Relaxed structures from a DFT study of Mo on Rh's site at the 1/2⟨110⟩ edge dislocation in Rh (Fm-3m)

They can include metastable forms and reference structures, such as a clean host or a free molecule. Learned potentials proposed many of the starting structures, and made any amorphous part.

The defect in the dipole's cell (MoRh743), relaxed in PBEsol with the first 506 atoms held:
744
Lattice="41.6992 0 0 0.0692 26.1953 2.3156 0 0 9.2623" pbc="T T T"
Rh 16.78 1.034 0.742
Rh 36.153 1.019 0.745
Rh 14 1.176 0.719
Rh 38.925 1.153 0.724
Rh 0.006 1.285 0.7
Rh 11.214 1.309 0.691
Rh 2.791 1.379 0.671
Rh 5.601 1.407 0.656
Rh 8.422 1.389 0.664
Rh 22.491 7.32 0.716
Rh 25.157 7.276 0.715
Rh 27.825 7.275 0.715
Rh 30.493 7.317 0.715
Rh 19.832 7.403 0.717
Rh 33.156 7.396 0.716
Rh 17.188 7.516 0.725
Rh 35.806 7.503 0.72
Rh 38.43 7.634 0.739
Rh 14.578 7.658 0.751
Rh 12.017 7.824 0.811
Rh 41.007 7.792 0.788
Rh 1.848 7.905 0.868
Rh 4.384 7.889 0.949
Rh 9.481 7.899 0.9
Rh 6.939 7.875 0.963
Rh 7.033 3.547 1.344
Rh 12.718 3.399 1.441
Rh 1.308 3.503 1.411
Rh 9.903 3.521 1.391
Rh 4.162 3.551 1.354
Rh 18.252 3.119 1.499
Rh 34.696 3.109 1.502
Rh 37.447 3.234 1.481
Rh 15.493 3.253 1.474
Rh 40.213 3.371 1.452
Rh 21.224 9.548 1.485
Rh 23.859 9.484 1.477
Rh 26.498 9.463 1.474
Rh 29.138 9.481 1.477
Rh 31.776 9.541 1.483
Rh 18.597 9.649 1.496
Rh 34.407 9.638 1.492
Rh 15.987 9.783 1.515
Rh 37.022 9.764 1.509
Rh 13.395 9.936 1.548
Rh 39.62 9.91 1.537
Rh 16.181 16.405 1.539
Rh 36.844 16.389 1.54
Rh 0.509 10.043 1.577
Rh 3.093 10.103 1.615
Rh 5.663 10.103 1.632
Rh 8.229 10.099 1.623
Rh 10.809 10.058 1.59
Rh 13.569 16.535 1.557
Rh 39.457 16.518 1.558
Rh 0.388 16.619 1.567
Rh 10.941 16.633 1.568
Rh 3.026 16.684 1.574
Rh 5.665 16.708 1.577
Rh 8.304 16.691 1.575
Rh 5.607 5.671 1.94
Rh 2.731 5.662 2.002
Rh 8.459 5.662 1.965
Rh 11.401 5.601 2.108
Rh 16.992 5.339 2.244
Rh 35.967 5.327 2.25
Rh 14.24 5.472 2.208
Rh 38.702 5.452 2.223
Rh 41.498 5.583 2.156
Rh 7.062 25.436 2.25
Rh 22.426 5.138 2.272
Rh 25.132 5.09 2.277
Rh 27.836 5.09 2.277
Rh 30.541 5.136 2.273
Rh 19.714 5.225 2.262
Rh 33.25 5.219 2.264
Rh 19.958 11.789 2.258
Rh 33.052 11.78 2.257
Rh 17.351 11.916 2.278
Rh 35.662 11.901 2.276
Rh 38.263 12.043 2.299
Rh 14.754 12.065 2.305
Rh 12.157 12.201 2.336
Rh 40.862 12.181 2.328
Rh 14.976 18.669 2.328
Rh 38.056 18.652 2.33
Rh 1.667 18.846 2.336
Rh 12.33 18.779 2.334
Rh 40.704 18.763 2.335
Rh 4.334 18.893 2.336
Rh 7.002 18.897 2.336
Rh 9.669 18.858 2.336
Rh 37.693 25.135 2.309
Rh 15.367 25.154 2.306
Rh 12.598 25.284 2.283
Rh 40.458 25.262 2.287
Rh 1.52 25.368 2.266
Rh 4.286 25.429 2.251
Rh 9.834 25.385 2.261
Rh 1.765 12.274 2.36
Rh 4.365 12.309 2.383
Rh 6.959 12.308 2.386
Rh 9.555 12.281 2.368
Rh 15.391 1.105 3.046
Rh 37.538 1.086 3.05
Rh 12.607 1.247 3.021
Rh 40.314 1.221 3.028
Rh 1.398 1.339 3
Rh 4.191 1.401 2.976
Rh 7.014 1.404 2.972
Rh 9.82 1.358 2.991
Rh 23.824 7.293 3.031
Rh 26.491 7.27 3.03
Rh 29.16 7.291 3.031
Rh 21.16 7.357 3.032
Rh 31.826 7.352 3.031
Rh 34.484 7.447 3.033
Rh 18.507 7.456 3.035
Rh 15.878 7.583 3.05
Rh 37.122 7.566 3.042
Rh 13.291 7.742 3.093
Rh 39.725 7.71 3.074
Rh 0.58 7.864 3.14
Rh 16.117 14.2 3.079
Rh 36.904 14.182 3.078
Rh 13.514 14.338 3.102
Rh 39.507 14.319 3.099
Rh 0.423 14.427 3.116
Rh 10.9 14.44 3.12
Rh 3.044 14.491 3.131
Rh 5.663 14.512 3.139
Rh 8.281 14.496 3.134
Rh 13.798 20.905 3.111
Rh 39.245 20.887 3.111
Rh 0.26 20.987 3.099
Rh 11.084 21.003 3.098
Rh 2.967 21.057 3.092
Rh 5.671 21.086 3.089
Rh 8.376 21.067 3.091
Rh 3.115 7.908 3.229
Rh 10.748 7.88 3.169
Rh 5.66 7.875 3.282
Rh 8.213 7.888 3.255
Rh 2.727 3.541 3.696
Rh 5.598 3.55 3.658
Rh 8.47 3.543 3.677
Rh 11.318 3.47 3.736
Rh 19.627 3.06 3.824
Rh 33.324 3.054 3.827
Rh 16.875 3.184 3.803
Rh 36.07 3.17 3.808
Rh 14.108 3.325 3.774
Rh 38.828 3.302 3.783
Rh 41.604 3.441 3.75
Rh 22.541 9.511 3.796
Rh 25.179 9.468 3.791
Rh 27.818 9.467 3.79
Rh 30.457 9.506 3.795
Rh 19.909 9.594 3.805
Rh 33.093 9.586 3.803
Rh 17.29 9.713 3.82
Rh 35.717 9.698 3.815
Rh 38.323 9.835 3.837
Rh 14.689 9.859 3.846
Rh 1.567 23.199 3.843
Rh 9.782 23.215 3.841
Rh 4.304 23.256 3.836
Rh 7.043 23.263 3.835
Rh 12.102 10.006 3.884
Rh 40.914 9.983 3.872
Rh 1.802 10.084 3.913
Rh 4.38 10.106 3.942
Rh 6.945 10.101 3.946
Rh 9.517 10.087 3.924
Rh 14.877 16.474 3.865
Rh 38.149 16.457 3.866
Rh 12.256 16.589 3.879
Rh 40.77 16.573 3.879
Rh 1.706 16.656 3.886
Rh 4.346 16.701 3.892
Rh 6.985 16.704 3.892
Rh 9.623 16.667 3.887
Rh 15.274 23.003 3.876
Rh 37.778 22.985 3.877
Rh 12.524 23.124 3.856
Rh 40.526 23.104 3.858
Rh 9.921 5.642 4.338
Rh 4.181 5.672 4.271
Rh 7.027 5.668 4.258
Rh 1.252 5.631 4.398
Rh 15.623 5.404 4.545
Rh 12.839 5.542 4.488
Rh 40.089 5.519 4.515
Rh 23.779 5.109 4.591
Rh 26.484 5.084 4.593
Rh 29.188 5.107 4.591
Rh 21.071 5.178 4.583
Rh 31.895 5.173 4.585
Rh 18.355 5.279 4.57
Rh 34.607 5.27 4.573
Rh 37.33 5.388 4.554
Rh 18.653 11.848 4.583
Rh 34.359 11.836 4.581
Rh 16.052 11.989 4.606
Rh 36.964 11.971 4.602
Rh 13.456 12.138 4.636
Rh 39.562 12.115 4.629
Rh 13.655 18.728 4.648
Rh 39.378 18.711 4.65
Rh 16.755 25.083 4.633
Rh 36.308 25.068 4.635
Rh 13.981 25.221 4.61
Rh 39.076 25.2 4.614
Rh 0.14 25.319 4.592
Rh 11.216 25.34 4.587
Rh 2.901 25.405 4.573
Rh 5.673 25.44 4.565
Rh 8.449 25.417 4.569
Rh 0.464 12.235 4.659
Rh 10.856 12.248 4.668
Rh 3.066 12.298 4.689
Rh 5.662 12.311 4.703
Rh 8.256 12.3 4.695
Rh 0.334 18.808 4.651
Rh 11.001 18.823 4.651
Rh 3 18.874 4.652
Rh 5.669 18.9 4.652
Rh 8.336 18.883 4.652
Rh 0.006 1.285 5.331
Rh 11.214 1.309 5.322
Rh 2.791 1.379 5.302
Rh 5.601 1.407 5.287
Rh 8.422 1.389 5.295
Rh 22.491 7.32 5.347
Rh 25.157 7.276 5.346
Rh 27.825 7.275 5.346
Rh 30.493 7.317 5.347
Rh 19.832 7.403 5.348
Rh 33.156 7.396 5.347
Rh 16.78 1.034 5.373
Rh 36.153 1.019 5.376
Rh 14 1.176 5.35
Rh 38.925 1.153 5.355
Rh 17.188 7.516 5.356
Rh 35.806 7.503 5.351
Rh 38.43 7.634 5.37
Rh 14.578 7.658 5.382
Rh 12.017 7.824 5.443
Rh 41.007 7.792 5.419
Rh 17.415 14.124 5.381
Rh 35.604 14.11 5.38
Rh 14.817 14.272 5.407
Rh 38.204 14.253 5.405
Rh 12.208 14.394 5.427
Rh 40.813 14.378 5.423
Rh 1.733 14.465 5.44
Rh 9.59 14.474 5.443
Rh 15.16 20.847 5.436
Rh 37.885 20.829 5.435
Rh 40.603 20.94 5.42
Rh 1.614 21.026 5.41
Rh 9.729 21.04 5.409
Rh 12.44 20.958 5.419
Rh 4.32 21.077 5.406
Rh 7.023 21.083 5.405
Rh 1.848 7.905 5.5
Rh 9.481 7.899 5.531
Rh 4.354 14.506 5.452
Rh 6.972 14.509 5.454
Rh 4.384 7.889 5.58
Rh 6.939 7.875 5.594
Rh 1.308 3.503 6.042
Rh 7.033 3.547 5.975
Rh 9.903 3.521 6.022
Rh 4.162 3.551 5.985
Rh 18.252 3.119 6.13
Rh 34.696 3.109 6.133
Rh 37.447 3.234 6.112
Rh 15.493 3.252 6.105
Rh 12.718 3.399 6.072
Rh 40.213 3.371 6.083
Rh 21.224 9.548 6.116
Rh 23.859 9.484 6.108
Rh 26.498 9.463 6.105
Rh 29.138 9.481 6.108
Rh 31.776 9.541 6.114
Rh 18.597 9.649 6.127
Rh 34.407 9.638 6.123
Rh 15.987 9.783 6.147
Rh 37.022 9.764 6.14
Rh 5.673 23.266 6.15
Rh 13.395 9.936 6.179
Rh 39.62 9.91 6.169
Rh 0.509 10.043 6.208
Rh 3.093 10.103 6.246
Rh 10.809 10.058 6.221
Rh 16.181 16.405 6.17
Rh 36.844 16.389 6.171
Rh 13.569 16.535 6.188
Rh 39.457 16.518 6.189
Rh 0.388 16.619 6.198
Rh 10.941 16.633 6.199
Rh 3.026 16.684 6.205
Rh 5.665 16.708 6.208
Rh 8.304 16.691 6.206
Rh 39.153 23.047 6.183
Rh 13.897 23.066 6.181
Rh 0.198 23.155 6.166
Rh 2.935 23.233 6.154
Rh 8.413 23.245 6.153
Rh 11.152 23.174 6.163
Rh 5.663 10.103 6.263
Rh 8.229 10.099 6.254
Rh 2.731 5.662 6.633
Rh 5.607 5.671 6.571
Rh 8.459 5.662 6.597
Rh 11.401 5.601 6.739
Rh 14.24 5.472 6.839
Rh 41.498 5.583 6.787
Rh 22.426 5.138 6.903
Rh 25.132 5.09 6.908
Rh 27.836 5.09 6.908
Rh 30.541 5.136 6.904
Rh 19.714 5.225 6.893
Rh 33.25 5.219 6.895
Rh 16.992 5.339 6.875
Rh 35.967 5.327 6.881
Rh 38.702 5.452 6.854
Rh 19.958 11.789 6.889
Rh 33.052 11.78 6.888
Rh 17.351 11.916 6.909
Rh 35.662 11.901 6.907
Rh 38.263 12.043 6.93
Rh 14.754 12.065 6.936
Rh 37.693 25.135 6.94
Rh 15.367 25.154 6.937
Rh 12.598 25.284 6.914
Rh 40.458 25.262 6.919
Rh 1.52 25.368 6.897
Rh 4.286 25.429 6.883
Rh 7.062 25.436 6.881
Rh 9.834 25.385 6.892
Rh 12.157 12.201 6.967
Rh 40.862 12.181 6.959
Rh 1.765 12.274 6.991
Rh 4.365 12.309 7.014
Rh 6.959 12.308 7.017
Rh 9.555 12.281 6.999
Rh 14.976 18.669 6.959
Rh 38.056 18.652 6.961
Rh 1.667 18.846 6.967
Rh 12.33 18.779 6.965
Rh 40.704 18.763 6.967
Rh 4.334 18.893 6.967
Rh 7.002 18.897 6.967
Rh 9.669 18.858 6.967
Rh 1.398 1.339 7.631
Rh 4.191 1.401 7.607
Rh 7.014 1.404 7.603
Rh 9.82 1.358 7.622
Rh 15.391 1.105 7.677
Rh 37.538 1.086 7.681
Rh 12.607 1.247 7.652
Rh 40.314 1.221 7.659
Rh 23.824 7.293 7.662
Rh 26.491 7.27 7.661
Rh 29.16 7.291 7.662
Rh 21.16 7.357 7.663
Rh 31.826 7.352 7.662
Rh 34.484 7.447 7.663
Rh 18.507 7.456 7.666
Rh 15.878 7.583 7.681
Rh 37.122 7.566 7.673
Rh 13.291 7.742 7.723
Rh 39.725 7.71 7.705
Rh 16.117 14.2 7.711
Rh 36.904 14.182 7.709
Rh 13.514 14.338 7.733
Rh 39.507 14.319 7.73
Rh 0.423 14.427 7.747
Rh 13.798 20.905 7.742
Rh 39.245 20.887 7.742
Rh 0.26 20.987 7.73
Rh 11.084 21.003 7.729
Rh 2.967 21.057 7.723
Rh 5.671 21.086 7.721
Rh 8.376 21.067 7.722
Rh 0.58 7.864 7.771
Rh 10.748 7.88 7.8
Rh 10.9 14.44 7.751
Rh 3.044 14.491 7.762
Rh 5.663 14.512 7.77
Rh 8.281 14.496 7.765
Rh 3.115 7.909 7.86
Rh 5.66 7.875 7.913
Rh 8.213 7.888 7.885
Rh 2.727 3.541 8.327
Rh 5.598 3.55 8.288
Rh 8.47 3.543 8.308
Rh 16.874 3.183 8.434
Rh 36.07 3.17 8.439
Rh 14.108 3.325 8.405
Rh 38.828 3.302 8.414
Rh 41.604 3.441 8.381
Rh 11.318 3.469 8.366
Rh 22.541 9.511 8.427
Rh 25.179 9.468 8.421
Rh 27.818 9.467 8.421
Rh 30.457 9.506 8.426
Rh 19.909 9.594 8.436
Rh 33.093 9.586 8.434
Rh 35.717 9.698 8.446
Rh 19.627 3.06 8.455
Rh 33.324 3.054 8.457
Rh 17.29 9.713 8.451
Rh 38.323 9.835 8.468
Rh 14.689 9.859 8.477
Rh 12.102 10.006 8.515
Rh 40.914 9.983 8.503
Rh 1.802 10.084 8.544
Rh 14.877 16.474 8.496
Rh 38.149 16.457 8.497
Rh 12.256 16.589 8.51
Rh 40.77 16.573 8.51
Rh 1.706 16.656 8.517
Rh 4.346 16.701 8.523
Rh 6.985 16.704 8.523
Rh 9.623 16.667 8.518
Rh 15.274 23.003 8.507
Rh 37.778 22.985 8.508
Rh 12.524 23.124 8.487
Rh 40.526 23.104 8.489
Rh 1.567 23.199 8.474
Rh 9.782 23.215 8.472
Rh 4.304 23.256 8.467
Rh 7.043 23.263 8.466
Rh 4.38 10.106 8.573
Rh 6.945 10.101 8.577
Rh 9.517 10.087 8.555
Rh 4.181 5.672 8.902
Rh 7.027 5.668 8.889
Rh 1.251 5.631 9.029
Rh 9.921 5.642 8.969
Rh 12.839 5.542 9.119
Rh 40.089 5.519 9.145
Rh 23.779 5.109 9.221
Rh 26.484 5.084 9.224
Rh 29.188 5.107 9.222
Rh 21.071 5.178 9.214
Rh 31.895 5.173 9.216
Rh 18.355 5.279 9.201
Rh 34.607 5.27 9.204
Rh 15.623 5.404 9.176
Rh 37.33 5.388 9.185
Rh 18.653 11.848 9.214
Rh 34.359 11.836 9.212
Rh 16.052 11.989 9.237
Rh 36.964 11.971 9.233
Rh 13.981 25.221 9.241
Rh 39.076 25.2 9.245
Rh 0.14 25.319 9.223
Rh 11.216 25.34 9.218
Rh 2.901 25.405 9.204
Rh 5.673 25.44 9.196
Rh 8.449 25.417 9.2
Rh 13.456 12.138 9.266
Rh 39.562 12.115 9.259
Rh 0.464 12.235 9.29
Rh 10.856 12.248 9.299
Rh 3.066 12.298 9.32
Rh 5.662 12.311 9.334
Rh 8.256 12.3 9.326
Rh 13.655 18.728 9.279
Rh 39.378 18.711 9.28
Rh 0.334 18.808 9.282
Rh 11.001 18.823 9.282
Rh 3 18.874 9.282
Rh 5.669 18.9 9.283
Rh 8.336 18.883 9.282
Rh 16.755 25.083 9.264
Rh 36.308 25.068 9.266
Rh 17.415 14.124 10.012
Rh 35.604 14.11 10.011
Rh 14.817 14.272 10.038
Rh 38.204 14.253 10.035
Rh 1.614 21.026 10.041
Rh 9.729 21.04 10.04
Rh 12.44 20.958 10.05
Rh 4.32 21.078 10.036
Rh 7.023 21.083 10.036
Rh 12.208 14.394 10.057
Rh 40.813 14.378 10.054
Rh 1.733 14.465 10.071
Rh 4.354 14.506 10.083
Rh 6.972 14.509 10.085
Rh 9.59 14.474 10.074
Rh 15.16 20.847 10.066
Rh 37.885 20.829 10.066
Rh 40.603 20.94 10.051
Rh 39.153 23.047 10.813
Rh 13.897 23.066 10.812
Rh 0.198 23.155 10.796
Rh 2.935 23.233 10.785
Rh 8.413 23.245 10.784
Rh 11.152 23.174 10.794
Rh 5.673 23.266 10.781
Rh 25.083 0.739 0.799
Rh 27.862 0.738 0.799
Rh 22.312 0.797 0.789
Rh 30.631 0.793 0.789
Rh 19.548 0.901 0.765
Rh 33.391 0.894 0.767
Rh 23.946 16.073 1.429
Rh 26.51 16.08 1.424
Rh 29.076 16.065 1.43
Rh 23.738 2.933 1.529
Rh 26.478 2.902 1.535
Rh 29.217 2.931 1.53
Rh 21.001 3.005 1.516
Rh 31.951 3 1.518
Rh 21.362 16.122 1.466
Rh 31.661 16.114 1.468
Rh 34.249 16.242 1.509
Rh 18.775 16.253 1.507
Rh 25.231 18.33 2.079
Rh 27.797 18.322 2.082
Rh 22.576 11.703 2.241
Rh 25.195 11.664 2.229
Rh 27.812 11.662 2.229
Rh 30.433 11.697 2.241
Rh 22.692 18.266 2.158
Rh 30.333 18.255 2.167
Rh 20.158 18.366 2.248
Rh 32.868 18.36 2.254
Rh 17.592 18.531 2.305
Rh 35.439 18.518 2.308
Rh 18.144 25.013 2.33
Rh 34.921 25.001 2.331
Rh 23.698 24.804 2.387
Rh 26.539 24.773 2.403
Rh 29.375 24.801 2.386
Rh 20.93 24.874 2.356
Rh 32.14 24.868 2.355
Rh 21.312 13.932 3.017
Rh 23.913 13.874 2.989
Rh 26.507 13.862 2.979
Rh 29.102 13.868 2.99
Rh 31.705 13.924 3.018
Rh 34.306 14.039 3.05
Rh 26.473 0.73 3.116
Rh 20.93 0.844 3.095
Rh 23.697 0.762 3.113
Rh 29.247 0.759 3.113
Rh 32.011 0.839 3.095
Rh 18.165 0.965 3.07
Rh 34.771 0.955 3.072
Rh 18.713 14.05 3.05
Rh 16.525 20.783 3.132
Rh 36.522 20.767 3.131
Rh 19.299 20.646 3.185
Rh 33.757 20.636 3.178
Rh 22.193 20.535 3.309
Rh 30.881 20.527 3.292
Rh 25.135 20.514 3.425
Rh 27.926 20.509 3.422
Rh 25.229 16.069 3.74
Rh 27.792 16.064 3.741
Rh 25.108 2.912 3.848
Rh 27.847 2.911 3.848
Rh 22.368 2.965 3.841
Rh 30.585 2.962 3.842
Rh 22.655 16.087 3.761
Rh 30.368 16.079 3.763
Rh 20.069 16.18 3.803
Rh 32.955 16.171 3.805
Rh 17.48 16.331 3.84
Rh 35.545 16.317 3.842
Rh 20.828 22.717 3.939
Rh 32.236 22.712 3.937
Rh 18.037 22.864 3.904
Rh 35.019 22.852 3.903
Rh 23.659 22.628 3.993
Rh 26.536 22.637 4.046
Rh 29.412 22.622 3.988
Rh 23.963 18.285 4.425
Rh 26.514 18.294 4.389
Rh 29.062 18.273 4.431
Rh 23.885 11.678 4.549
Rh 26.503 11.658 4.542
Rh 29.122 11.674 4.549
Rh 21.428 18.3 4.521
Rh 31.596 18.292 4.529
Rh 21.266 11.74 4.565
Rh 31.743 11.732 4.564
Rh 18.882 18.45 4.597
Rh 34.146 18.441 4.602
Rh 16.289 18.605 4.635
Rh 36.742 18.589 4.638
Rh 22.323 24.823 4.691
Rh 25.115 24.77 4.705
Rh 27.961 24.768 4.705
Rh 30.749 24.819 4.689
Rh 19.538 24.94 4.657
Rh 33.53 24.933 4.657
Rh 22.613 13.896 5.317
Rh 25.21 13.863 5.298
Rh 27.804 13.859 5.298
Rh 30.403 13.889 5.318
Rh 20.012 13.984 5.35
Rh 33.006 13.974 5.35
Rh 25.085 0.739 5.433
Rh 27.86 0.737 5.433
Rh 22.315 0.795 5.42
Rh 30.628 0.792 5.42
Rh 19.549 0.902 5.398
Rh 33.39 0.894 5.399
Rh 32.331 20.575 5.544
Rh 17.904 20.716 5.467
Rh 35.146 20.702 5.464
Rh 20.734 20.584 5.558
Rh 23.625 20.511 5.702
Rh 26.53 20.499 5.745
Rh 29.444 20.503 5.691
Rh 20.998 3.008 6.149
Rh 21.361 16.122 6.097
Rh 23.942 16.073 6.062
Rh 26.51 16.066 6.054
Rh 29.079 16.066 6.064
Rh 31.662 16.114 6.099
Rh 34.249 16.243 6.14
Rh 18.775 16.253 6.138
Rh 23.739 2.932 6.16
Rh 26.478 2.905 6.164
Rh 29.216 2.931 6.161
Rh 31.954 3.004 6.15
Rh 19.427 22.79 6.236
Rh 33.632 22.782 6.234
Rh 16.654 22.936 6.204
Rh 36.4 22.92 6.204
Rh 25.095 22.614 6.34
Rh 27.978 22.609 6.337
Rh 22.234 22.664 6.289
Rh 30.833 22.659 6.284
Rh 25.232 18.292 6.707
Rh 27.794 18.284 6.711
Rh 22.693 18.271 6.793
Rh 30.331 18.26 6.8
Rh 22.576 11.705 6.872
Rh 25.194 11.664 6.859
Rh 27.812 11.662 6.859
Rh 30.432 11.699 6.872
Rh 20.158 18.365 6.879
Rh 32.867 18.359 6.885
Rh 17.592 18.532 6.936
Rh 35.438 18.519 6.94
Rh 23.726 24.785 7.02
Rh 26.539 24.775 7.008
Rh 29.349 24.782 7.019
Rh 20.929 24.878 6.99
Rh 32.141 24.873 6.989
Rh 18.146 25.012 6.96
Rh 34.92 25 6.961
Rh 21.311 13.932 7.648
Rh 23.912 13.873 7.62
Rh 26.507 13.858 7.611
Rh 29.103 13.868 7.621
Rh 31.706 13.924 7.649
Rh 26.473 0.73 7.749
Rh 20.932 0.843 7.724
Rh 23.699 0.76 7.741
Rh 29.245 0.758 7.741
Rh 32.009 0.838 7.724
Rh 18.165 0.966 7.701
Rh 34.771 0.955 7.703
Rh 34.306 14.039 7.681
Rh 18.713 14.05 7.681
Rh 19.297 20.645 7.809
Rh 33.758 20.634 7.803
Rh 16.525 20.783 7.763
Rh 36.522 20.767 7.761
Rh 22.209 20.535 7.969
Rh 30.862 20.528 7.953
Rh 25.114 20.493 8.056
Rh 27.947 20.487 8.053
Rh 22.653 16.086 8.393
Rh 25.228 16.063 8.373
Rh 27.792 16.059 8.374
Rh 30.369 16.078 8.395
Rh 20.068 16.18 8.434
Rh 32.956 16.171 8.436
Rh 25.108 2.912 8.479
Rh 27.847 2.911 8.479
Rh 22.369 2.966 8.47
Rh 30.585 2.963 8.471
Rh 17.48 16.331 8.471
Rh 35.545 16.318 8.472
Rh 18.037 22.864 8.534
Rh 35.019 22.852 8.534
Rh 23.674 22.627 8.64
Rh 29.397 22.62 8.635
Rh 20.824 22.716 8.574
Rh 32.238 22.711 8.571
Rh 26.536 22.6 8.671
Rh 26.514 18.34 8.998
Rh 23.961 18.266 9.06
Rh 29.065 18.255 9.066
Rh 21.266 11.741 9.196
Rh 23.886 11.679 9.181
Rh 26.503 11.658 9.174
Rh 29.122 11.675 9.181
Rh 31.743 11.734 9.196
Rh 21.427 18.301 9.155
Rh 31.598 18.293 9.163
Rh 34.147 18.442 9.233
Rh 18.882 18.451 9.228
Rh 16.288 18.604 9.266
Rh 36.744 18.588 9.268
Rh 22.326 24.821 9.32
Rh 25.13 24.767 9.341
Rh 27.946 24.764 9.341
Rh 30.746 24.817 9.318
Rh 19.537 24.941 9.29
Rh 33.531 24.933 9.29
Rh 22.612 13.894 9.949
Rh 25.212 13.866 9.93
Rh 27.803 13.863 9.93
Rh 30.404 13.887 9.95
Rh 20.011 13.984 9.981
Rh 33.006 13.974 9.981
Rh 17.901 20.716 10.098
Rh 35.15 20.703 10.095
Rh 20.694 20.578 10.176
Rh 32.367 20.57 10.164
Rh 23.704 20.502 10.343
Rh 29.362 20.494 10.336
Mo 26.53 20.489 10.376
Rh 16.654 22.936 10.836
Rh 36.401 22.921 10.836
Rh 22.237 22.648 10.911
Rh 30.829 22.644 10.906
Rh 19.424 22.792 10.868
Rh 33.635 22.783 10.867
Rh 25.138 22.609 10.97
Rh 27.934 22.604 10.968
